Relaxed surfaces of Ti3Ag2Al4 (P-3m1)

Miller indices refer to the conventional cell with roughly a = 4.4 Å, c = 8.6 Å. A slab's termination, or an adsorbate's site, needn't be the most stable one. Unless it was free, the lattice is the bulk crystal's, which may come from another functional.

A (0001) slab (4 Ag, 8 Al and 6 Ti atoms), relaxed in r2SCAN with the first 10 atoms held:
18
Lattice="4.4025 0 0 0 7.6418 0 0 0 21.9993" pbc="T T F"
Ag 2.201 1.23 6.217
Ag 0 5.051 6.217
Al 0 2.509 6.258
Al 2.201 6.329 6.258
Ti 2.201 3.816 7.515
Ti 0 7.637 7.515
Al 2.201 1.279 9.054
Ag 0 2.554 9.129
Al 0 5.1 9.054
Ag 2.201 6.375 9.129
Ti 2.201 3.818 10.6
Ti 0 7.639 10.6
Al 0 2.543 11.993
Al 2.201 6.364 11.993
Al 2.201 1.278 12.074
Al 0 5.099 12.074
Ti 0 0.002 13.216
Ti 2.201 3.823 13.216

A (0001) slab with F added as an adsorbate (8 Ag, 16 Al, 1 F and 12 Ti atoms, net moment 0.9 μB), relaxed in r2SCAN with the first 20 atoms held:
37
Lattice="-8.8049 0 0 -4.4025 -7.6418 0 0 0 21.9993" pbc="T T F"
Ag -11.006 -6.412 6.217
Ag -6.604 -6.412 6.217
Ag -8.805 -2.591 6.217
Ag -4.402 -2.591 6.217
Al -8.805 -5.133 6.258
Al -4.402 -5.133 6.258
Al -6.604 -1.312 6.258
Al -2.201 -1.312 6.258
Ti -11.006 -3.826 7.515
Ti -6.604 -3.826 7.515
Ti -8.805 -0.005 7.515
Ti -4.402 -0.005 7.515
Al -11.006 -6.363 9.054
Al -6.604 -6.363 9.054
Ag -8.805 -5.087 9.129
Ag -4.402 -5.087 9.129
Al -8.805 -2.542 9.054
Al -4.402 -2.542 9.054
Ag -6.604 -1.267 9.129
Ag -2.201 -1.267 9.129
Ti -4.403 -7.637 10.487
Ti -6.602 -3.82 10.586
Ti -2.203 -3.819 10.586
Ti -4.402 -0.001 10.593
Al -11.016 -6.37 12.047
Al -6.593 -6.37 12.05
Al -8.805 -5.1 12.001
Al -4.402 -5.101 11.966
Al -8.805 -2.531 12.025
Al -6.611 -1.266 11.979
Al -2.193 -1.265 11.981
Al -4.402 -2.536 12.079
Ti -8.806 -7.632 13.203
Ti -11.001 -3.818 13.2
Ti -6.608 -3.816 13.2
Ti -13.205 -7.64 13.386
F -4.397 -7.631 15.192
